Relaxed surfaces of LaPt4Er (F-43m)

Miller indices refer to the conventional cell with roughly a = 7.7 Å. A slab's termination, or an adsorbate's site, needn't be the most stable one. Unless it was free, the lattice is the bulk crystal's, which may come from another functional.

A (100) slab (8 Er, 8 La and 32 Pt atoms), relaxed in PBEsol:
48
Lattice="7.6571 0 0 0 7.6571 0 0 0 30.9543" pbc="T T F"
Er 5.743 1.914 8.245
Pt 3.067 1.27 8.887
Pt 0.761 2.559 8.887
Pt 6.388 4.59 8.887
Pt 5.098 6.896 8.887
La 3.413 4.245 9.179
La 0.416 7.241 9.179
Pt 0.918 4.747 10.626
Pt 2.91 6.739 10.626
Pt 4.799 0.971 10.875
Pt 6.686 2.858 10.875
Er 1.914 1.914 11.491
Er 5.743 5.743 11.491
Pt 2.897 4.76 12.491
Pt 0.931 6.726 12.491
Pt 6.694 0.963 12.744
Pt 4.792 2.865 12.744
La 0.036 3.864 13.569
La 3.793 7.621 13.569
Pt 1.038 0.867 14.518
Pt 2.791 2.962 14.518
Pt 4.696 4.866 14.518
Pt 6.79 6.619 14.518
Er 5.743 1.914 15.403
Er 1.914 5.743 15.551
Pt 2.962 1.038 16.436
Pt 0.867 2.791 16.436
Pt 6.619 4.696 16.436
Pt 4.866 6.79 16.436
La 7.621 0.036 17.386
La 3.864 3.793 17.386
Pt 0.963 4.792 18.211
Pt 2.865 6.694 18.211
Pt 4.76 0.931 18.464
Pt 6.726 2.897 18.464
Er 1.914 1.914 19.463
Er 5.743 5.743 19.463
Pt 2.858 4.799 20.079
Pt 0.971 6.686 20.079
Pt 6.739 0.918 20.328
Pt 4.747 2.91 20.328
La 4.245 0.416 21.775
La 7.241 3.413 21.775
Pt 1.27 0.761 22.067
Pt 2.559 3.067 22.067
Pt 4.59 5.098 22.067
Pt 6.896 6.388 22.067
Er 1.914 5.743 22.709

A (111) slab (8 Er, 8 La and 32 Pt atoms), relaxed in PBEsol with the first 26 atoms held:
48
Lattice="5.4144 0 0 0 9.378 0 0 0 33.3234" pbc="T T F"
La 0 3.126 12.241
La 2.707 7.815 12.241
Pt 1.348 0.778 13.901
Pt 4.066 0.778 13.901
Pt 2.707 3.132 13.901
Pt 1.359 5.467 13.901
Pt 4.055 5.467 13.901
Pt 0 7.821 13.901
Er 0 3.126 15.556
Er 2.707 7.815 15.556
Pt 0 0 16.102
Pt 2.707 4.689 16.102
La 2.707 1.563 16.662
La 0 6.252 16.662
Pt 0 1.569 18.322
Pt 1.348 3.904 18.322
Pt 4.066 3.904 18.322
Pt 2.707 6.258 18.322
Pt 1.359 8.593 18.322
Pt 4.055 8.593 18.322
Er 2.707 1.563 19.977
Er 0 6.252 19.977
Pt 0 3.126 20.523
Pt 2.707 7.815 20.523
La 0 0 21.083
La 2.707 4.689 21.083
La 0 0.064 7.975
Pt 2.707 0.034 9.392
Pt 1.311 2.306 9.533
Pt 4.104 2.306 9.533
Pt 0 4.668 9.589
Pt 1.347 7.165 9.57
Pt 4.067 7.165 9.57
Er 2.707 4.716 10.415
Er 0 0.002 11.209
Pt 2.707 1.519 11.667
Pt 0 6.267 11.69
Pt 2.707 0.01 22.634
Pt 1.38 2.345 22.648
Pt 4.035 2.345 22.648
Pt 1.346 6.914 22.733
Pt 4.068 6.914 22.733
Pt 0 4.647 22.941
Er 2.707 4.438 24.216
Pt 0 8.841 24.239
Pt 2.707 1.722 24.954
Er 0 2.048 25.114
La 2.707 8.273 25.232

A (110) slab (5 Er, 5 La and 20 Pt atoms), relaxed in PBEsol:
30
Lattice="5.4144 0 0 0 7.6571 0 0 0 29.1872" pbc="T T F"
Pt 0 3.348 8.058
La 2.707 3.645 8.885
Er 0 5.795 9.309
Pt 1.366 0.891 9.457
Pt 4.049 0.891 9.457
Pt 2.707 6.408 10.216
Pt 0 2.843 10.619
Er 2.707 1.993 11.862
Pt 1.356 4.776 11.882
Pt 4.059 4.776 11.882
La 0 7.647 11.975
Pt 2.707 6.733 13.196
Pt 0 2.906 13.261
Pt 1.369 0.959 14.594
Pt 4.046 0.959 14.594
La 2.707 3.847 14.594
Er 0 5.691 14.594
Pt 0 2.906 15.926
Pt 2.707 6.733 15.991
La 0 7.647 17.212
Er 2.707 1.993 17.325
Pt 1.356 4.776 17.305
Pt 4.059 4.776 17.305
Pt 0 2.843 18.568
Pt 2.707 6.408 18.971
Pt 1.366 0.891 19.731
Pt 4.049 0.891 19.731
Er 0 5.795 19.879
La 2.707 3.645 20.302
Pt 0 3.348 21.129

A (331) slab (6 Er, 6 La and 24 Pt atoms), relaxed in PBEsol with the first 14 atoms held:
36
Lattice="5.4144 0 0 2.7072 11.8004 0 0 0 25.9649" pbc="T T F"
Pt 5.414 3.732 11.118
La 5.414 8.695 11.333
Pt 2.707 0.003 11.986
Pt 4.066 5.896 11.993
Pt 6.762 5.896 11.993
Er 2.707 3.105 12.651
Pt 2.707 8.079 12.875
La 5.414 1.242 13.09
Pt 5.414 4.35 13.742
Pt 4.055 10.244 13.75
Pt 6.774 10.244 13.75
Er 5.414 7.453 14.408
Pt 2.707 0.626 14.632
La 2.707 5.59 14.847
La 5.441 0.207 7.96
Pt 5.432 3.433 8.502
Pt 4.147 8.979 8.824
Pt 6.901 9.176 8.823
La 2.723 4.063 9.231
Er 5.432 6.226 9.256
Pt 5.359 11.269 9.272
Pt 2.69 7.09 9.987
Pt 4.093 1.521 10.254
Pt 1.362 1.574 10.278
Er 2.724 10.567 10.941
Pt 2.708 8.708 15.435
Pt 1.356 2.804 15.502
Pt 4.052 2.807 15.503
Er 5.41 0.394 16.475
Pt 5.414 4.921 16.488
La 5.408 9.932 16.804
Pt 4.058 7.086 17.045
Pt 6.762 7.091 17.04
Pt 2.702 1.145 17.268
Er 2.699 4.026 17.664
Pt 2.699 9.756 17.808

A (100) slab (8 Er, 8 La and 32 Pt atoms), relaxed in PBEsol:
48
Lattice="7.6571 0 0 0 7.6571 0 0 0 30.9543" pbc="T T F"
La 0 0 7.938
Pt 4.985 0.613 8.879
Pt 7.044 2.672 8.879
Pt 0.613 4.985 8.879
Pt 2.672 7.044 8.879
Er 2.289 2.289 9.391
Er 5.368 5.368 9.391
Pt 4.809 2.848 10.548
Pt 2.848 4.809 10.548
Pt 6.702 0.955 10.902
Pt 0.955 6.702 10.902
La 3.829 0 11.593
La 0 3.829 11.593
Pt 2.874 2.874 12.486
Pt 4.784 4.784 12.486
Pt 0.944 0.944 12.748
Pt 6.713 6.713 12.748
Er 5.733 1.924 13.58
Er 1.924 5.733 13.58
Pt 2.966 1.039 14.517
Pt 1.039 2.966 14.517
Pt 6.618 4.691 14.517
Pt 4.691 6.618 14.517
La 0 0 15.477
La 3.829 3.829 15.477
Pt 4.868 0.863 16.437
Pt 6.795 2.789 16.437
Pt 0.863 4.868 16.437
Pt 2.789 6.795 16.437
Er 1.905 1.905 17.374
Er 5.752 5.752 17.374
Pt 4.773 2.884 18.206
Pt 2.884 4.773 18.206
Pt 6.702 0.955 18.468
Pt 0.955 6.702 18.468
La 3.829 0 19.361
La 0 3.829 19.361
Pt 2.873 2.873 20.053
Pt 4.784 4.784 20.053
Pt 0.981 0.981 20.406
Pt 6.676 6.676 20.406
Er 6.118 1.539 21.563
Er 1.539 6.118 21.563
Pt 3.215 1.157 22.075
Pt 1.157 3.215 22.075
Pt 6.5 4.442 22.075
Pt 4.442 6.5 22.075
La 3.829 3.829 23.016

A (310) slab (9 Er, 9 La and 36 Pt atoms), relaxed in PBEsol with the first 20 atoms held:
54
Lattice="7.6571 0 0 0 12.107 0 0 0 26.5413" pbc="T T F"
Pt 6.704 2.426 11.452
Pt 2.875 8.47 11.457
Er 1.914 1.211 12.06
Pt 0.953 4.235 12.055
La 0 7.264 12.06
Pt 0.953 10.293 12.065
Pt 2.875 6.058 12.663
Pt 6.704 12.102 12.668
Pt 4.782 1.819 13.276
Er 5.743 4.843 13.271
Pt 4.782 7.867 13.266
La 3.829 10.896 13.271
Pt 2.875 3.627 13.878
Pt 6.704 9.691 13.873
La 0 2.421 14.481
Pt 0.953 5.451 14.486
Er 1.914 8.475 14.481
Pt 0.953 11.499 14.476
Pt 2.875 1.216 15.084
Pt 6.704 7.259 15.089
Pt 3.008 3.635 8.178
La 3.742 8.47 8.428
Pt 4.446 5.746 8.55
Er 5.776 2.398 8.677
Pt 5.231 11.51 8.664
Pt 2.891 1.206 9.205
Er 1.439 5.721 9.239
Pt 6.607 7.428 9.176
La 0.384 11.809 9.183
Pt 0.814 2.841 9.506
Pt 0.998 8.907 9.619
Pt 6.596 4.81 10.157
Pt 3.007 10.818 10.227
Pt 4.782 0.606 10.926
La 3.768 3.75 10.894
Er 5.805 9.758 10.863
Pt 4.815 6.675 10.964
Pt 4.815 3.01 15.577
La 3.768 5.936 15.647
Pt 4.782 9.08 15.615
Er 5.805 12.035 15.678
Pt 3.007 10.975 16.315
Pt 6.596 4.875 16.384
Pt 0.998 0.779 16.923
Pt 0.814 6.845 17.035
Er 1.439 3.965 17.303
Pt 2.891 8.479 17.336
Pt 6.607 2.257 17.365
La 0.384 9.984 17.359
Er 5.776 7.287 17.864
Pt 5.231 10.283 17.877
Pt 4.446 3.939 17.991
La 3.742 1.216 18.113
Pt 3.008 6.051 18.363

A (221) slab (8 Er, 8 La and 32 Pt atoms), relaxed in PBEsol with the first 18 atoms held:
48
Lattice="5.4144 0 0 0 16.2432 0 0 0 25.5292" pbc="T T F"
Pt 2.707 7.672 11.003
Pt 2.707 15.798 11.013
Er 2.707 10.829 11.328
Pt 1.359 1.801 11.649
Pt 4.055 1.801 11.649
La 0 9.024 11.966
Pt 0 4.066 12.289
Pt 0 12.184 12.279
Er 0 15.341 12.604
Pt 1.348 6.313 12.925
Pt 4.066 6.313 12.925
La 2.707 13.536 13.242
Pt 2.707 0.453 13.555
Pt 2.707 8.578 13.565
Er 2.707 3.61 13.881
Pt 1.359 10.825 14.201
Pt 4.055 10.825 14.201
La 0 1.805 14.519
Pt 1.357 4.459 8.181
Pt 4.057 4.459 8.181
La 2.707 11.932 8.219
Pt 2.707 6.775 8.543
Pt 2.707 15.146 8.455
Er 2.707 1.807 8.914
La 0 15.863 9.037
Pt 1.369 9.156 9.219
Pt 4.045 9.156 9.219
Pt 0 2.612 9.484
Er 0 6.565 9.494
Pt 0 11.335 9.685
Pt 1.368 13.519 10.408
Pt 4.046 13.519 10.408
La 2.707 4.587 10.741
Er 0 8.157 14.83
Pt 0 13.08 14.78
Pt 0 5.236 14.973
Pt 1.354 15.313 15.452
Pt 4.061 15.313 15.452
La 2.707 6.331 16.181
Pt 2.707 9.51 16.191
Pt 2.707 1.252 16.25
Pt 1.353 3.494 16.433
Pt 4.061 3.494 16.433
Er 2.707 13.086 16.598
La 0 10.755 17.079
Pt 0 7.968 17.32
Pt 0 13.739 17.356
Er 0 0.436 17.474

A (531) slab (8 Er, 8 La and 32 Pt atoms), relaxed in PBEsol with the first 19 atoms held:
48
Lattice="9.378 0 0 -1.563 9.2469 0 0 0 25.515" pbc="T T F"
La 0 4.756 10.9
Pt -0.006 1.584 11.064
Er 7.815 7.662 11.224
Pt 2.348 2.778 11.714
Pt 7.037 2.768 11.708
Pt 1.563 7.401 11.703
La 4.689 7.133 12.194
Pt 4.683 3.962 12.358
Er 4.689 0.793 12.518
Pt 7.815 0.532 12.997
Pt 2.348 5.146 13.002
Pt 7.037 5.156 13.008
La 1.563 0.264 13.489
Pt -0.006 6.34 13.652
Er 0 3.17 13.812
Pt 3.126 2.909 14.291
Pt 2.348 7.533 14.302
Pt 7.037 7.524 14.297
La 6.252 2.642 14.783
Pt 6.728 0.693 7.931
Pt 5.409 4.707 8.019
Pt 0.701 4.867 8.095
La 0.184 0.021 8.21
Er 7.751 3.079 8.646
Pt 7.808 6.177 8.62
Pt 1.431 2.632 9.082
Pt 0.733 7.291 9.168
Pt 5.486 7.31 9.2
La 4.445 2.258 9.313
Er 3.111 5.598 9.442
Pt 3.142 8.487 9.83
Pt 2.323 0.387 10.441
Pt 7.022 0.389 10.49
Pt 6.213 5.046 10.453
Pt 4.676 8.697 14.947
Er 4.492 5.492 15.023
Pt 3.848 0.633 15.602
Pt 8.079 5.521 15.802
Pt 8.522 0.406 15.995
Pt 1.425 1.755 16.057
Er 0.192 7.964 16.286
Pt 8.481 2.994 16.587
La 1.538 4.733 16.668
Pt 3.933 3.049 16.807
Pt 3.171 7.452 16.859
Pt 6.148 4.284 17.141
Er 5.865 0.852 17.442
La 6.209 7.162 17.38

A (311) slab (5 Er, 5 La and 20 Pt atoms), relaxed in PBEsol with the first 11 atoms held:
30
Lattice="5.4144 0 0 -2.7072 8.9788 0 0 0 26.319" pbc="T T F"
Pt 1.359 2.855 11.288
Pt 4.055 2.855 11.288
Pt 0 7.343 11.278
Er 2.707 5.714 11.573
Pt 2.707 0.823 12.437
La 0 4.898 13.304
Pt 2.707 3.262 13.587
Pt -1.359 7.753 13.597
Pt 1.359 7.753 13.597
Er 0 1.633 13.882
Pt 2.707 5.72 14.746
Pt 2.705 8.965 8.107
La 2.705 4.062 8.637
Er 2.706 0.405 8.926
Pt 0.003 2.387 8.985
Pt -1.4 6.842 9.067
Pt 1.399 6.839 9.066
Pt -0.002 4.871 10.172
La -0.001 0.06 10.986
La 2.707 0.761 15.539
Pt 2.707 8.186 15.849
Pt 1.356 3.674 15.913
Pt 4.058 3.673 15.914
Er 0.001 6.452 16.25
Pt 0 1.66 17.105
Pt -1.28 8.512 18.053
Pt 1.279 8.513 18.053
Pt 0 4.31 18.153
Er 2.707 2.471 18.25
La 2.708 5.989 18.348

A (310) slab (9 Er, 9 La and 36 Pt atoms), relaxed in PBEsol with the first 24 atoms held:
54
Lattice="7.6571 0 0 0 12.107 0 0 0 25.9384" pbc="T T F"
Pt 6.704 2.426 10.849
Pt 2.875 8.47 10.854
Er 1.914 1.211 11.457
Pt 0.953 4.235 11.452
La 0 7.264 11.457
Pt 0.953 10.293 11.462
Pt 2.875 6.058 12.06
Pt 6.704 12.102 12.065
Pt 4.782 1.819 12.673
Er 5.743 4.843 12.668
Pt 4.782 7.867 12.663
La 3.829 10.896 12.668
Pt 2.875 3.627 13.276
Pt 6.704 9.691 13.271
La 0 2.421 13.878
Pt 0.953 5.451 13.883
Er 1.914 8.475 13.878
Pt 0.953 11.499 13.873
Pt 2.875 1.216 14.481
Pt 6.704 7.259 14.486
Er 5.743 0 15.089
Pt 4.782 3.024 15.084
La 3.829 6.053 15.089
Pt 4.782 9.083 15.094
La 3.761 8.416 7.909
Pt 4.133 5.574 8.053
Pt 5.308 11.56 8.065
Er 5.887 2.329 8.165
La 0.508 11.725 8.396
Pt 2.926 1.311 8.637
Er 1.358 5.696 8.58
Pt 6.602 7.426 8.591
Pt 0.889 2.888 8.966
Pt 1.002 8.912 8.991
Pt 6.554 4.791 9.548
Pt 3.037 10.817 9.594
La 3.699 3.742 10.238
Pt 4.792 0.603 10.34
Er 5.873 9.826 10.253
Pt 4.799 6.666 10.356
Pt 2.994 10.969 15.744
Pt 6.598 4.915 15.763
Pt 1.073 0.83 16.381
Pt 0.794 6.821 16.42
Er 1.569 3.916 16.544
La 0.244 9.843 16.567
Pt 6.727 2.463 16.801
Pt 2.855 8.456 16.76
Pt 4.516 4.035 17.45
Er 5.737 7.221 17.441
Pt 5.016 9.996 17.487
La 3.744 1.205 17.61
Pt 6.499 0.014 17.692
Pt 2.961 6.045 17.797

A (210) slab (6 Er, 6 La and 24 Pt atoms), relaxed in PBEsol with the first 14 atoms held:
36
Lattice="7.6571 0 0 -3.8286 8.5609 0 0 0 25.9202" pbc="T T F"
Pt -0.953 2.146 11.244
Pt 4.782 6.422 11.251
Er 1.914 0.856 11.674
Pt 0.953 3.851 12.097
Pt 2.875 8.128 12.104
La 0 6.849 12.53
Pt 4.782 1.286 12.964
Pt 2.875 5.57 12.957
Er -1.914 4.28 13.386
Pt 2.875 2.991 13.816
Pt -2.875 7.275 13.809
La 0 1.712 14.242
Pt 2.875 0.433 14.669
Pt 0.953 4.71 14.676
Pt 3.019 3.794 8.204
Er 5.887 2.828 8.496
Pt 4.69 5.644 8.76
La -3.608 8.436 8.853
Pt 2.909 1.296 9.048
Pt 0.846 2.899 9.439
Pt -0.835 7.312 9.725
Er 1.723 5.842 9.768
Pt 5.144 0.29 10.031
Pt -0.965 4.715 10.391
La 3.822 3.45 10.911
Er 1.973 7.653 15.057
Pt 4.787 2.209 15.44
Pt -0.917 6.419 15.545
Pt -0.908 3.782 16.358
La 4.112 5.298 16.419
Pt -2.834 8.307 16.431
Er 1.814 2.684 16.78
Pt 6.545 1.075 17.047
Pt 1.281 5.744 17.07
La -0.078 8.406 17.696
Pt 4.272 2.65 17.945

A (531) slab (16 Er, 16 La and 64 Pt atoms), relaxed in PBEsol with the first 38 atoms held:
96
Lattice="9.378 0 0 3.126 18.4937 0 0 0 26.005" pbc="T T F"
Pt 3.126 8.989 11.064
Pt 4.689 18.236 11.064
Er 7.815 0.264 11.224
Er 9.378 9.511 11.224
Pt 3.12 1.847 11.708
Pt 3.911 6.469 11.714
Pt 8.6 6.472 11.703
Pt 4.683 11.094 11.708
Pt 5.474 15.716 11.714
Pt 10.163 15.719 11.703
La 7.815 3.435 12.194
La 9.378 12.681 12.194
Pt 4.689 3.969 12.358
Pt 6.252 13.216 12.358
Er 1.563 4.491 12.518
Er 3.126 13.738 12.518
Pt 5.474 1.449 13.008
Pt 0.785 1.453 12.997
Pt 6.246 6.074 13.002
Pt 2.348 10.699 12.997
Pt 7.037 10.696 13.008
Pt 7.809 15.321 13.002
La 1.563 7.662 13.489
La 3.126 16.909 13.489
Pt 7.815 8.197 13.652
Pt 9.378 17.443 13.652
Er 4.689 8.718 13.812
Er 6.252 17.965 13.812
Pt 7.809 1.055 14.297
Pt 3.911 5.68 14.291
Pt 8.6 5.676 14.302
Pt 9.372 10.301 14.297
Pt 5.474 14.927 14.291
Pt 10.163 14.923 14.302
La 3.126 2.642 14.783
La 4.689 11.889 14.783
Pt 9.378 3.177 14.947
Pt 10.941 12.424 14.947
Pt 2.693 11.722 7.944
Pt 6.256 7.68 8.173
La 10.89 9.02 8.221
Pt 7.812 16.966 8.207
La 12.433 18.164 8.295
Pt 6.318 0.514 8.836
Pt 7.865 9.732 8.816
Er 4.767 10.24 8.784
Er 3.212 0.984 8.926
Pt 3.897 7.361 9.085
Pt 5.463 16.566 9.096
Pt 8.657 7.253 9.17
Pt 10.222 16.52 9.166
Pt 9.35 11.838 9.322
La 4.569 13.688 9.318
Pt 7.816 2.605 9.41
La 3.061 4.483 9.44
Er 6.569 5.245 9.63
Er 8.096 14.481 9.604
Pt 10.958 13.947 9.848
Pt 9.454 4.666 9.939
Pt 6.828 11.8 10.144
Pt 0.937 2.168 10.153
Pt 5.263 2.558 10.155
Pt 1.562 6.877 10.469
Pt 2.336 11.48 10.491
Pt 3.127 16.09 10.475
La 6.242 8.394 10.973
La 7.822 17.615 11.012
Er 7.806 13.035 15.046
Er 6.3 3.678 15.122
Pt 5.461 0.633 15.539
Pt 0.809 0.659 15.523
Pt 7.033 9.856 15.517
Pt 1.545 5.313 15.628
Pt 3.085 14.634 15.63
Pt 2.13 9.986 15.962
Pt 3.071 7.507 16.077
Pt 4.707 16.695 16.189
Er 9.432 7.774 16.381
La 6.054 6.832 16.523
La 7.679 16.123 16.532
Er 11.097 17.291 16.516
Pt 4.649 9.591 16.648
Pt 3.11 0.335 16.817
Pt 3.927 4.778 16.78
Pt 5.472 14.017 16.787
Pt 8.427 4.741 16.885
Pt 9.978 14.038 16.866
Pt 6.334 11.669 17.304
Pt 4.738 2.436 17.358
Er 1.428 3.088 17.514
La 9.202 11.155 17.499
Er 3.032 12.575 17.455
Pt 7.467 8.941 17.915
La 7.467 2.132 18.037
Pt 8.951 18.288 17.974
Pt 0.434 0.552 18.083
